Relaxed structures from a DFT study of the I2 stacking fault on (0001) in a random wurtzite Ga0.917B0.083N alloy

They can include metastable forms and reference structures, such as a clean host or a free molecule. Learned potentials proposed many of the starting structures, and made any amorphous part.

The alloy (B6Ga66N72), relaxed in r2SCAN:
144
Lattice="9.3904 -5.4216 0 0 10.8431 0 1.5651 -0.9036 15.3225" pbc="T T T"
Ga 6.281 -1.833 0.26
Ga 9.389 -1.792 0.311
Ga 1.549 0.899 0.343
Ga 4.742 0.965 0.346
Ga 7.809 0.975 0.335
Ga 3.227 3.604 0.339
B 6.323 3.656 0.318
Ga 1.581 6.346 0.347
Ga 4.776 6.302 0.286
Ga 7.731 6.252 0.33
Ga 3.118 9.041 0.341
Ga 9.266 3.626 0.368
N 6.46 3.731 2.094
N 6.296 -1.861 2.214
N 9.392 -1.834 2.243
N 4.706 6.34 2.22
N 1.553 0.896 2.27
N 4.73 0.892 2.286
N 7.84 0.909 2.253
N 3.178 3.607 2.263
N 9.142 3.755 2.322
N 7.77 6.086 2.311
N 1.569 6.381 2.293
N 3.086 9.053 2.268
Ga 6.297 1.896 2.828
Ga 4.79 4.514 2.823
B 7.786 4.522 2.791
Ga 9.33 -3.676 2.861
Ga 4.714 -0.957 2.918
Ga 7.84 -0.898 2.885
Ga 3.133 1.785 2.901
Ga 9.361 1.879 2.899
Ga 1.587 4.521 2.88
Ga 6.253 7.195 2.942
Ga 3.179 7.255 2.944
Ga 1.479 9.929 2.902
N 7.745 4.526 4.478
N 9.322 -3.619 4.795
N 7.857 -0.875 4.827
N 3.115 1.74 4.833
N 6.235 1.791 4.773
N 9.428 1.832 4.819
N 1.6 4.529 4.812
N 4.666 4.52 4.788
N 1.546 9.882 4.841
N 6.052 -3.478 4.894
N 4.711 -1.162 4.893
N 3.365 7.351 4.911
Ga 9.321 5.376 5.345
B 4.708 -2.713 5.441
Ga 6.241 -0.037 5.442
Ga 1.534 2.69 5.445
Ga 4.671 2.706 5.434
Ga 7.806 2.743 5.364
Ga 6.226 5.464 5.361
Ga 7.761 -2.685 5.458
Ga 3.15 -0.098 5.456
Ga 9.44 0.028 5.476
Ga 3.139 5.487 5.497
Ga 1.638 8.075 5.519
N 4.704 -2.712 7.093
N 7.811 2.714 7.32
N 6.231 5.431 7.305
N 9.365 5.361 7.293
N 7.866 -2.663 7.385
N 3.116 -0.057 7.392
N 6.308 0.028 7.382
N 9.613 0.123 7.421
N 1.529 2.705 7.383
N 4.652 2.738 7.368
N 2.888 5.548 7.482
N 1.553 7.843 7.489
Ga 6.235 -1.817 7.948
Ga 4.634 6.358 7.937
Ga 7.823 -4.513 7.963
Ga 1.53 0.876 7.989
Ga 4.695 0.905 8.014
Ga 7.932 0.903 8.017
Ga 6.251 3.628 7.986
Ga 9.408 3.553 7.986
Ga 3.075 3.662 8.007
B 1.503 6.286 7.997
Ga 3.13 8.927 7.956
Ga 9.42 -1.707 8.063
N 1.354 6.199 9.778
N 7.837 -4.478 9.877
N 6.253 -1.828 9.897
N 1.527 0.933 9.934
N 3.143 3.606 9.927
N 6.302 3.611 9.921
N 9.389 3.645 9.911
N 4.69 6.316 9.891
N 3.113 8.991 9.892
N 9.375 -1.555 10.022
N 8.057 0.772 9.973
N 4.745 0.893 9.95
Ga 3.118 -0.011 10.538
B 9.387 -0.002 10.48
Ga 7.874 2.652 10.527
Ga 3.048 5.44 10.478
Ga 1.514 8.047 10.485
Ga 7.841 -2.694 10.584
Ga 6.354 -0.023 10.554
Ga 4.724 2.725 10.574
Ga 1.544 2.773 10.562
Ga 6.305 5.444 10.59
Ga 9.345 5.443 10.606
Ga 4.689 8.124 10.56
N 9.403 -0.004 12.189
N 7.83 2.699 12.423
N 3.169 5.45 12.428
N 1.511 8.165 12.441
N 7.833 -2.963 12.545
N 4.687 -2.699 12.482
N 3.087 0.014 12.477
N 6.312 -0.037 12.495
N 1.586 2.718 12.485
N 4.765 2.753 12.514
N 6.495 5.536 12.568
N 9.164 5.538 12.569
Ga 9.369 -1.809 13.022
Ga 1.55 6.323 13.037
B 7.838 -4.52 13.106
Ga 6.296 -1.872 13.12
Ga 1.481 0.912 13.124
Ga 4.709 0.895 13.098
Ga 7.88 0.928 13.095
Ga 3.159 3.638 13.104
Ga 9.315 3.648 13.123
Ga 4.77 6.328 13.096
Ga 3.096 9.03 13.107
Ga 6.367 3.646 13.17
N 7.838 -4.511 14.764
N 6.27 -1.772 15.042
N 9.384 -1.734 14.967
N 4.694 0.891 15.026
N 3.189 3.616 15.04
N 1.571 6.339 14.992
N 4.737 6.303 15.022
N 3.059 9.013 15.046
N 10.895 -4.552 15.058
N 7.85 1.173 15.105
N 6.523 3.491 15.139
N 9.163 3.495 15.066

The alloy (B6Ga66N72), relaxed in r2SCAN:
144
Lattice="9.3904 -5.4216 0 0 10.8431 0 -1.5651 -0.9036 15.3247" pbc="T T T"
Ga 3.12 -1.8 0.337
Ga 6.281 -1.83 0.252
Ga 4.747 0.984 0.327
Ga -0.002 3.62 0.313
Ga 3.218 3.608 0.342
B 6.331 3.656 0.314
Ga 7.742 6.241 0.318
Ga 1.566 6.34 0.33
Ga 4.764 6.307 0.293
Ga 1.553 0.887 0.359
Ga 7.82 0.98 0.357
Ga 9.272 3.619 0.369
N 6.47 3.738 2.087
N 6.292 -1.86 2.203
N -0.008 3.56 2.245
N 4.673 6.356 2.24
N 3.101 -1.782 2.265
N 1.566 0.865 2.295
N 4.744 0.944 2.255
N 7.865 0.92 2.29
N 3.156 3.621 2.268
N 7.796 6.058 2.293
N 1.532 6.361 2.263
N -0.234 9.162 2.322
Ga 6.316 1.918 2.833
Ga 4.786 4.518 2.808
B 7.807 4.498 2.78
Ga 6.282 -3.674 2.884
Ga 1.492 -0.949 2.942
Ga 4.726 -0.893 2.866
Ga 7.837 -0.908 2.88
Ga -0.052 1.719 2.873
Ga 3.135 1.798 2.896
Ga 1.552 4.519 2.892
Ga 3.098 7.259 2.932
Ga 0 7.313 2.961
N 7.789 4.475 4.499
N 6.219 -3.607 4.805
N 4.731 -0.878 4.813
N 7.856 -0.878 4.812
N -0.029 1.746 4.81
N 3.099 1.764 4.825
N 6.287 1.853 4.776
N 1.516 4.529 4.837
N 4.654 4.535 4.759
N 1.562 -1.168 4.903
N 0.223 7.369 4.917
N 2.919 7.366 4.899
Ga 6.277 5.386 5.344
Ga -0.031 -0.111 5.368
Ga 1.528 2.697 5.442
Ga 4.675 2.713 5.435
Ga 7.879 2.71 5.43
Ga 3.081 5.479 5.424
B 1.57 8.135 5.449
Ga 4.64 -2.689 5.45
Ga 7.805 -2.709 5.456
Ga 3.104 -0.068 5.456
Ga 6.303 0.049 5.456
Ga -0.01 5.512 5.515
N 1.575 8.126 7.098
N -0.035 -0.068 7.325
N 6.285 5.357 7.291
N 4.745 -2.672 7.38
N 7.799 -2.709 7.39
N 3.18 0.006 7.392
N 6.48 0.129 7.407
N 7.808 2.442 7.44
N 1.517 2.731 7.375
N 4.681 2.693 7.373
N 3.092 5.435 7.355
N -0.248 5.559 7.488
Ga -0.007 8.929 7.931
Ga 7.81 -4.538 7.996
Ga 3.11 -1.836 7.955
Ga 1.555 0.886 7.99
Ga 4.799 0.885 8.037
B 7.761 0.872 7.969
Ga 3.115 3.62 8.003
Ga 6.285 3.551 7.99
Ga -0.052 3.67 8.015
Ga 4.716 6.319 7.956
Ga 1.499 6.365 7.961
Ga 6.294 -1.704 8.059
N 7.61 0.784 9.775
N 7.794 -4.487 9.938
N 3.125 -1.836 9.903
N 1.608 0.886 9.933
N 0.013 3.609 9.933
N 3.168 3.608 9.934
N 6.26 3.646 9.914
N 1.555 6.318 9.907
N 4.715 6.361 9.874
N -0.019 8.994 9.873
N 6.245 -1.555 10.02
N 4.924 0.765 9.985
Ga -0.011 -0.016 10.538
B 6.253 -0.003 10.484
Ga 7.776 2.628 10.482
Ga 4.744 2.651 10.528
Ga -0.089 5.444 10.483
Ga 4.715 -2.698 10.586
Ga 7.804 -2.646 10.563
Ga 3.217 -0.028 10.553
Ga 1.59 2.718 10.573
Ga 3.177 5.444 10.59
Ga 6.22 5.442 10.609
Ga 1.553 8.128 10.56
N 6.273 -0.007 12.189
N 4.699 2.699 12.426
N 7.774 2.743 12.437
N 0.037 5.449 12.432
N 4.704 -2.964 12.55
N 7.843 -2.705 12.487
N -0.042 0.011 12.475
N 3.18 -0.035 12.497
N 1.634 2.75 12.514
N 1.556 8.145 12.483
N 3.366 5.536 12.571
N 6.036 5.538 12.573
Ga 6.241 -1.808 13.029
Ga 7.808 0.902 13.034
Ga 7.745 -4.512 13.125
Ga 3.165 -1.871 13.118
Ga 1.575 0.895 13.102
Ga 4.754 0.927 13.094
Ga 0.027 3.634 13.102
Ga 6.188 3.645 13.12
Ga 1.638 6.328 13.095
B 4.708 6.321 13.109
Ga -0.035 9.029 13.11
Ga 3.236 3.646 13.172
N 4.708 6.328 14.773
N 3.14 -1.764 15.042
N 6.258 -1.729 14.978
N 1.556 0.894 15.03
N 7.826 0.918 14.984
N 0.053 3.611 15.035
N 1.599 6.304 15.022
N -0.07 9.01 15.047
N 7.774 -4.559 15.06
N 4.732 1.175 15.104
N 3.391 3.493 15.146
N 6.039 3.489 15.062

The alloy (B6Ga66N72), relaxed in r2SCAN:
144
Lattice="9.3904 -5.4216 0 0 10.8431 0 0 1.8072 15.3246" pbc="T T T"
Ga 6.262 -1.828 0.269
Ga 9.382 -1.805 0.316
Ga 1.557 0.903 0.345
Ga 4.746 0.983 0.335
Ga 7.81 0.976 0.336
B 6.338 3.653 0.316
Ga 7.746 6.246 0.317
Ga 1.568 6.331 0.323
Ga 4.771 6.297 0.281
Ga 3.114 9.042 0.337
Ga 3.225 3.591 0.357
Ga 9.283 3.628 0.38
N 6.489 3.734 2.092
N 6.24 -1.85 2.232
N 4.692 6.328 2.219
N 9.362 -1.86 2.251
N 1.571 0.909 2.269
N 4.746 0.941 2.265
N 7.84 0.907 2.254
N 3.172 3.584 2.293
N 9.19 3.762 2.346
N 7.803 6.073 2.291
N 1.534 6.339 2.256
N 3.082 9.045 2.265
Ga 6.321 1.917 2.84
Ga 4.803 4.497 2.809
B 7.831 4.523 2.795
Ga 9.34 -3.697 2.884
Ga 4.661 -0.878 2.914
Ga 7.805 -0.908 2.871
Ga 9.367 1.872 2.897
Ga 1.56 4.491 2.879
Ga 3.121 7.224 2.891
Ga 6.275 7.169 2.886
Ga 3.146 1.76 2.955
Ga 1.531 9.968 2.951
N 7.828 4.523 4.487
N 9.363 -3.663 4.832
N 7.774 -0.893 4.804
N 6.291 1.855 4.794
N 1.554 4.454 4.816
N 4.688 4.471 4.761
N 3.094 7.235 4.837
N 0.041 7.258 4.818
N 6.211 7.256 4.808
N 4.478 -0.762 4.888
N 3.135 1.549 4.916
N 1.776 10.064 4.908
Ga 7.806 -2.713 5.44
B 3.129 0.003 5.443
Ga 6.197 0.042 5.434
Ga 9.376 -0.002 5.446
Ga 7.866 2.779 5.396
Ga 3.125 5.401 5.424
Ga 6.275 5.395 5.359
Ga 4.637 8.203 5.442
Ga 0.013 10.768 5.42
Ga 1.578 2.617 5.458
Ga 4.677 2.659 5.451
Ga 1.566 8.213 5.52
N 3.13 -0.008 7.094
N 6.267 5.394 7.316
N 7.826 -2.751 7.362
N 9.366 0.002 7.384
N 6.3 0.051 7.369
N 1.55 2.659 7.391
N 4.745 2.728 7.387
N 8.043 2.848 7.368
N 9.353 5.127 7.422
N 3.099 5.441 7.362
N 4.651 8.156 7.367
N 1.317 8.265 7.489
Ga 1.544 0.79 7.925
Ga 4.666 0.884 7.947
Ga 6.26 -1.79 7.982
Ga 9.375 -1.817 8.02
Ga 7.857 1.014 8.037
Ga 3.135 3.61 8.014
Ga 6.37 3.599 8.021
B 9.32 3.58 7.955
Ga 4.7 6.329 7.979
Ga 7.845 6.263 7.988
Ga 1.522 6.376 8.007
Ga 3.055 9.076 7.969
N 9.17 3.49 9.771
N 6.272 -1.761 9.892
N 1.539 0.855 9.869
N 4.685 0.879 9.897
N 3.18 3.602 9.949
N 1.582 6.319 9.926
N 4.742 6.318 9.917
N 7.824 6.355 9.912
N 3.116 9.028 9.913
N 9.358 -1.771 9.955
N 7.81 1.161 10.006
N 6.492 3.479 9.973
Ga 1.556 2.694 10.535
B 7.821 2.71 10.473
Ga 9.337 5.334 10.484
Ga 6.311 5.36 10.527
Ga 1.472 8.152 10.482
Ga 7.781 -2.689 10.609
Ga 3.116 -0.003 10.56
Ga 6.277 0.023 10.588
Ga 9.369 0.072 10.563
Ga 4.788 2.685 10.552
Ga 3.162 5.435 10.572
Ga 4.739 8.153 10.593
N 7.838 2.703 12.189
N 6.266 5.41 12.424
N 9.339 5.453 12.438
N 1.6 8.156 12.434
N 3.12 0.013 12.482
N 1.524 2.721 12.473
N 4.749 2.674 12.494
N 0.017 5.432 12.487
N 3.201 5.464 12.511
N 7.599 -2.595 12.573
N 6.267 -0.251 12.55
N 4.93 8.244 12.574
Ga 7.802 0.9 13.032
Ga 9.372 3.613 13.037
B 6.273 -1.81 13.109
Ga 9.31 -1.799 13.118
Ga 4.728 0.841 13.121
Ga 1.53 0.898 13.109
Ga 3.145 3.607 13.094
Ga 6.319 3.638 13.092
Ga 1.594 6.341 13.107
Ga 7.754 6.355 13.123
Ga 3.202 9.039 13.094
Ga 4.802 6.353 13.175
N 6.274 -1.801 14.774
N 4.697 0.948 15.043
N 7.813 0.972 14.98
N 3.13 3.603 15.019
N 1.622 6.309 15.044
N 3.166 9.011 15.022
N 0.001 9.053 14.99
N 1.497 11.729 15.046
N 9.337 -1.845 15.051
N 6.293 3.886 15.099
N 4.959 6.195 15.148
N 7.61 6.2 15.067

The alloy (B6Ga66N72), relaxed in r2SCAN:
144
Lattice="9.3904 -5.4216 0 0 10.8431 0 -1.5651 0.9036 15.3263" pbc="T T T"
Ga 6.269 -1.83 0.262
Ga 1.555 0.891 0.343
Ga 4.742 0.97 0.338
Ga 7.805 0.972 0.328
Ga -0.006 3.626 0.319
Ga 3.23 3.61 0.34
B 6.331 3.653 0.307
Ga 7.744 6.244 0.318
Ga 1.573 6.342 0.335
Ga 4.769 6.304 0.287
Ga 3.111 9.043 0.308
Ga 9.278 3.623 0.366
N 6.482 3.728 2.1
N 6.258 -1.856 2.223
N 7.826 0.896 2.242
N 4.688 6.348 2.232
N 3.069 9.054 2.219
N 1.575 0.879 2.275
N 4.728 0.907 2.274
N -0.014 3.581 2.258
N 3.186 3.629 2.266
N 7.81 6.064 2.291
N 1.543 6.374 2.274
N -0.218 9.168 2.328
Ga 6.299 1.893 2.834
Ga 4.818 4.521 2.831
B 7.829 4.505 2.788
Ga 4.65 -0.937 2.907
Ga 7.806 -0.904 2.894
Ga -0.031 1.731 2.864
Ga 3.138 1.809 2.895
Ga 1.579 4.525 2.88
Ga 6.289 7.168 2.885
Ga -0.053 7.285 2.897
Ga 3.131 7.28 2.918
Ga 1.512 9.916 2.95
N 7.836 4.494 4.501
N 6.264 -3.595 4.802
N 7.777 -0.884 4.841
N 0.022 1.776 4.794
N 3.115 1.804 4.819
N 6.222 1.789 4.775
N 1.593 4.548 4.815
N 4.736 4.545 4.796
N -0.019 7.215 4.814
N 4.446 -1.04 4.878
N 3.125 7.48 4.88
N 1.727 9.784 4.918
Ga 1.586 0.833 5.449
Ga 4.653 0.84 5.422
Ga 0 3.612 5.431
Ga 3.167 3.616 5.448
Ga 6.325 3.606 5.409
Ga 7.821 6.279 5.35
Ga 1.594 6.385 5.431
Ga 4.67 6.385 5.424
Ga -0.034 9.016 5.435
B 3.094 9.019 5.436
Ga 6.177 -1.791 5.457
Ga 7.796 0.943 5.491
N 3.077 9.016 7.082
N 4.689 0.885 7.346
N 4.719 6.306 7.346
N 7.817 6.316 7.297
N 6.261 -1.727 7.393
N 1.52 0.859 7.378
N 6.491 3.489 7.401
N -0.001 3.641 7.367
N 3.208 3.586 7.401
N 1.574 6.314 7.353
N -0.264 8.894 7.447
N 7.809 1.157 7.455
Ga 4.656 -2.684 7.915
Ga 3.123 -0.053 7.932
Ga 1.506 8.136 7.931
Ga 7.81 -2.711 7.983
Ga 1.582 2.697 8.006
Ga 4.818 2.67 8.019
B 7.768 2.681 7.965
Ga 3.144 5.42 8.008
Ga 6.294 5.374 7.974
Ga -0.025 5.481 7.993
Ga -0.068 10.773 7.996
Ga 6.278 0.103 8.069
N 4.683 -2.66 9.843
N 7.622 2.598 9.767
N 7.792 -2.678 9.931
N 3.142 -0.034 9.886
N 1.617 2.694 9.946
N 0.016 5.416 9.916
N 3.171 5.416 9.937
N 6.253 5.45 9.9
N 1.564 8.124 9.886
N -0.044 10.818 9.921
N 6.25 0.248 10.028
N 4.934 2.572 9.977
Ga 3.227 1.775 10.548
B 6.255 1.801 10.482
Ga 7.762 4.434 10.499
Ga 4.744 4.453 10.527
Ga -0.084 7.251 10.475
Ga 1.554 9.939 10.537
Ga 4.718 -0.891 10.591
Ga 7.81 -0.837 10.562
Ga -0.014 1.808 10.554
Ga 1.594 4.527 10.576
Ga 3.172 7.252 10.592
Ga 6.203 7.259 10.579
N 6.274 1.8 12.19
N 4.7 4.506 12.423
N 7.766 4.548 12.446
N 0.037 7.256 12.424
N 4.704 -1.159 12.548
N 1.556 -0.89 12.467
N 7.846 -0.895 12.485
N -0.043 1.829 12.485
N 3.181 1.77 12.49
N 1.633 4.561 12.516
N 3.366 7.345 12.569
N 6.031 7.348 12.557
Ga 6.24 -0.005 13.026
Ga 7.809 2.707 13.037
B 4.708 -2.713 13.104
Ga 7.739 -2.7 13.124
Ga 3.164 -0.065 13.111
Ga 1.581 2.705 13.103
Ga 4.751 2.734 13.092
Ga 0.027 5.444 13.107
Ga 6.184 5.457 13.12
Ga 1.638 8.137 13.086
Ga -0.036 10.84 13.094
Ga 3.238 5.455 13.169
N 4.71 -2.706 14.773
N 3.137 0.04 15.031
N 6.25 0.067 14.972
N 1.564 2.703 15.031
N 7.826 2.722 14.99
N 0.055 5.418 15.044
N 1.602 8.106 15.013
N -0.075 10.823 15.029
N 7.771 -2.745 15.06
N 4.721 2.981 15.1
N 3.398 5.3 15.142
N 6.04 5.296 15.064

The alloy (B6Ga66N72), relaxed in r2SCAN:
144
Lattice="9.3904 -5.4216 0 0 10.8431 0 0 -1.8072 15.3273" pbc="T T T"
Ga 3.114 -1.804 0.308
Ga 6.267 -1.832 0.261
Ga 9.387 -1.798 0.314
Ga 1.555 0.896 0.348
Ga 4.746 0.971 0.34
Ga 7.807 0.971 0.328
Ga 3.226 3.608 0.341
B 6.333 3.649 0.307
Ga 7.748 6.246 0.317
Ga 1.573 6.342 0.327
Ga 4.765 6.307 0.281
Ga 9.279 3.624 0.372
N 6.483 3.725 2.104
N 6.255 -1.868 2.219
N 3.079 -1.801 2.218
N 7.832 0.888 2.242
N 4.676 6.354 2.224
N 7.818 -4.772 2.29
N 9.38 -1.845 2.25
N 1.576 0.892 2.281
N 4.738 0.905 2.278
N 3.174 3.625 2.263
N 9.18 3.748 2.333
N 1.54 6.371 2.266
Ga 6.313 1.883 2.848
Ga 4.806 4.524 2.803
B 7.835 4.518 2.794
Ga 6.283 -3.69 2.882
Ga 9.362 -3.679 2.889
Ga 1.534 -0.917 2.93
Ga 4.655 -0.942 2.909
Ga 7.806 -0.921 2.878
Ga 3.151 1.807 2.899
Ga 9.341 1.858 2.897
Ga 1.569 4.528 2.882
Ga 3.113 7.27 2.938
N 7.84 4.515 4.488
N 6.244 -3.633 4.799
N 7.767 -0.931 4.81
N 0.03 1.803 4.835
N 3.152 1.8 4.824
N 6.265 1.768 4.805
N 9.369 1.804 4.816
N 1.57 4.556 4.817
N 4.705 4.553 4.75
N 4.454 -1.054 4.883
N 1.77 -1.029 4.882
N 3.077 7.462 4.919
Ga 6.297 3.628 5.345
Ga 0.019 9.062 5.35
Ga 7.823 -4.546 5.377
B 3.096 -1.825 5.438
Ga 6.17 -1.833 5.44
Ga 4.687 0.827 5.445
Ga 3.153 3.623 5.416
Ga 4.635 6.371 5.426
Ga 9.379 -1.771 5.488
Ga 1.611 0.849 5.451
Ga 7.843 0.867 5.49
Ga 1.528 6.357 5.521
N 3.083 -1.835 7.094
N 7.824 -4.459 7.342
N 3.145 3.605 7.348
N 6.31 3.608 7.29
N 9.363 3.653 7.291
N 6.235 -1.824 7.359
N 1.564 0.933 7.379
N 4.78 0.866 7.393
N 4.619 6.301 7.353
N 9.375 -1.559 7.458
N 8.041 0.77 7.456
N 1.307 6.179 7.505
Ga 4.637 -2.709 7.935
Ga 3.148 -0.039 7.942
Ga 1.516 8.1 7.915
Ga 9.372 -5.4 8
Ga 7.834 -2.619 8.042
Ga 6.373 -0.045 8.049
B 9.328 -0.033 8.006
Ga 4.729 2.711 7.972
Ga 7.867 2.673 7.972
Ga 1.543 2.769 7.994
Ga 3.042 5.396 8.028
Ga 6.246 5.434 7.956
N 9.187 -0.118 9.774
N 9.355 -5.378 9.94
N 4.683 -2.716 9.887
N 3.184 -0.028 9.898
N 1.579 2.705 9.917
N 4.748 2.707 9.912
N 7.825 2.748 9.898
N 6.264 5.465 9.873
N 1.539 8.129 9.86
N 7.807 -2.465 10.015
N 6.494 -0.137 9.996
N 3.115 5.397 9.959
Ga 1.557 -0.895 10.538
B 7.814 -0.911 10.485
Ga 6.318 1.748 10.526
Ga 9.345 1.734 10.474
Ga 3.166 1.81 10.546
Ga 1.469 4.528 10.506
Ga 3.11 7.234 10.538
Ga 6.268 -3.593 10.58
Ga 9.369 -3.542 10.563
Ga 4.785 -0.923 10.56
Ga 4.744 4.533 10.605
Ga 7.779 4.548 10.6
N 7.838 -0.914 12.191
N 6.269 1.797 12.423
N 9.34 1.84 12.429
N 1.594 4.539 12.445
N 6.264 -3.868 12.544
N 1.526 -0.882 12.473
N 4.743 -0.936 12.497
N 0.019 1.816 12.485
N 3.202 1.846 12.496
N 3.117 7.246 12.468
N 4.934 4.629 12.577
N 7.6 4.635 12.568
Ga 7.802 -2.718 13.027
Ga 9.37 0 13.038
Ga 9.309 -5.411 13.121
Ga 4.727 -2.774 13.111
Ga 3.144 -0.004 13.104
Ga 6.317 0.024 13.092
Ga 1.595 2.725 13.105
Ga 7.756 2.744 13.121
Ga 3.201 5.426 13.081
B 6.272 5.417 13.109
Ga 1.53 8.133 13.099
Ga 4.803 2.739 13.171
N 6.276 5.426 14.773
N 4.702 -2.67 15.032
N 7.815 -2.645 14.973
N 3.13 -0.009 15.031
N 9.389 0.016 14.99
N 1.621 2.704 15.04
N 3.165 5.396 15.006
N 1.492 8.115 15.035
N 9.34 -5.457 15.056
N 6.288 0.27 15.1
N 4.962 2.588 15.144
N 7.608 2.584 15.066

The alloy (B6Ga66N72), relaxed in r2SCAN:
144
Lattice="9.3904 -5.4216 0 0 10.8431 0 1.5651 0.9036 15.4348" pbc="T T T"
Ga 6.269 -1.842 0.2
B 6.319 3.644 0.216
Ga 4.776 6.293 0.217
Ga 3.117 9.043 0.223
Ga 9.387 -1.805 0.28
Ga 1.552 0.904 0.278
Ga 4.738 0.978 0.276
Ga 7.799 0.966 0.279
Ga 3.227 3.61 0.296
Ga 9.269 3.616 0.293
Ga 7.744 6.24 0.266
Ga 1.564 6.336 0.259
N 6.494 3.734 2.101
N 3.087 9.055 2.139
N 6.265 -1.871 2.168
N 9.388 -1.84 2.226
N 1.58 0.908 2.216
N 4.733 0.923 2.219
N 7.819 0.889 2.204
N 3.186 3.641 2.229
N 4.705 6.341 2.166
N 1.538 6.372 2.21
N 9.174 3.744 2.269
N 7.824 6.062 2.252
B 7.833 4.502 2.741
Ga 9.365 -3.682 2.843
Ga 4.678 -0.922 2.794
Ga 7.808 -0.919 2.847
Ga 6.305 1.897 2.811
Ga 9.335 1.859 2.839
Ga 4.822 4.524 2.794
Ga 6.299 7.154 2.841
Ga 3.139 7.258 2.793
Ga 1.513 9.938 2.807
Ga 3.148 1.822 2.854
Ga 1.578 4.538 2.855
N 7.875 4.491 4.497
N 9.434 -3.631 4.782
N 4.437 -1.048 4.797
N 7.758 -0.927 4.789
N 3.136 1.835 4.78
N 6.219 1.783 4.764
N 9.364 1.8 4.761
N 1.587 4.606 4.808
N 4.725 4.57 4.754
N 6.278 7.219 4.76
N 3.134 7.518 4.778
N 1.807 9.807 4.776
B 3.118 9.037 4.976
Ga 9.456 3.61 5.344
Ga 7.847 6.273 5.346
Ga 6.162 -1.837 5.429
Ga 9.393 -1.78 5.44
Ga 4.642 0.848 5.423
Ga 1.626 0.86 5.417
Ga 7.799 0.894 5.432
Ga 6.318 3.625 5.375
Ga 3.159 3.652 5.424
Ga 1.586 6.449 5.423
Ga 4.68 6.399 5.406
N 1.575 0.92 7.339
N 9.635 3.501 7.338
N 6.373 3.591 7.349
N 4.698 6.323 7.331
N 7.868 6.282 7.296
N 6.176 -1.835 7.358
N 9.406 -1.711 7.39
N 4.652 0.845 7.362
N 7.815 0.893 7.363
N 3.144 3.661 7.365
N 1.57 6.62 7.389
N 2.858 8.88 7.531
B 1.596 8.164 7.607
Ga 7.817 -2.708 7.962
Ga 3.057 -0.108 8.007
Ga 6.248 -0.023 8.026
Ga 1.568 2.732 8.015
Ga 4.731 2.698 7.991
Ga 6.28 5.422 7.987
Ga 9.446 5.375 7.988
Ga 3.106 5.501 8.005
Ga 4.561 8.114 8.024
Ga 9.422 0.14 8.089
Ga 7.979 2.676 8.052
N 7.821 -2.682 9.887
N 4.743 2.691 9.941
N 3.128 5.418 9.929
N 6.292 5.414 9.93
N 9.381 5.438 9.916
N 3.073 -0.044 9.953
N 6.26 -0.027 9.965
N 8.05 2.578 10.019
N 1.533 2.741 9.961
N 4.651 8.095 9.979
N 9.376 0.24 10.065
N 1.288 7.975 10.161
Ga 9.341 -3.601 10.616
Ga 4.664 -0.919 10.591
Ga 7.852 -0.899 10.627
Ga 3.116 1.793 10.574
Ga 6.351 1.788 10.595
B 9.413 1.821 10.608
Ga 4.711 4.527 10.581
Ga 7.864 4.452 10.554
Ga 1.538 4.582 10.6
Ga 2.997 7.235 10.578
Ga 6.287 7.244 10.622
Ga 1.483 9.828 10.571
N 9.338 1.763 12.33
N 4.676 -0.897 12.528
N 3.081 1.827 12.517
N 6.286 1.774 12.538
N 1.576 4.522 12.531
N 7.821 4.502 12.461
N 4.754 4.557 12.535
N 3.165 7.234 12.532
N 1.494 9.984 12.532
N 9.157 -3.501 12.598
N 7.826 -1.174 12.594
N 6.493 7.335 12.61
B 7.832 -2.721 13.137
Ga 6.289 -0.065 13.146
Ga 3.085 -0.001 13.147
Ga 9.355 -0.028 13.104
Ga 4.695 2.708 13.14
Ga 1.522 8.117 13.072
Ga 4.764 8.125 13.137
Ga 1.473 2.716 13.162
Ga 7.853 2.731 13.154
Ga 3.151 5.426 13.166
Ga 6.355 5.448 13.199
Ga 9.302 5.457 13.169
N 7.841 -2.715 14.822
N 1.555 8.139 15.048
N 10.895 -2.748 15.108
N 6.276 0.046 15.078
N 9.383 0.052 15.052
N 4.691 2.71 15.077
N 9.156 5.294 15.12
N 3.183 5.403 15.106
N 4.735 8.1 15.071
N 3.054 10.829 15.091
N 7.844 2.989 15.164
N 6.522 5.29 15.187
